Relaxed surfaces of GeGaSe (R-3m)

Miller indices refer to the conventional cell with roughly a = 3.9 Å, c = 32.9 Å. A slab's termination, or an adsorbate's site, needn't be the most stable one. Unless it was free, the lattice is the bulk crystal's, which may come from another functional.

A (0001) slab (2 Ga, 2 Ge and 2 Se atoms), relaxed in r2SCAN+rVV10:
6
Lattice="3.8652 0 0 -1.9326 3.3473 0 0 0 21.8454" pbc="T T F"
Se 0 0 6.97
Ga 1.933 1.116 8.067
Ge 1.933 1.116 10.488
Ge 0 2.232 11.357
Ga 0 2.232 13.778
Se 0 0 14.875
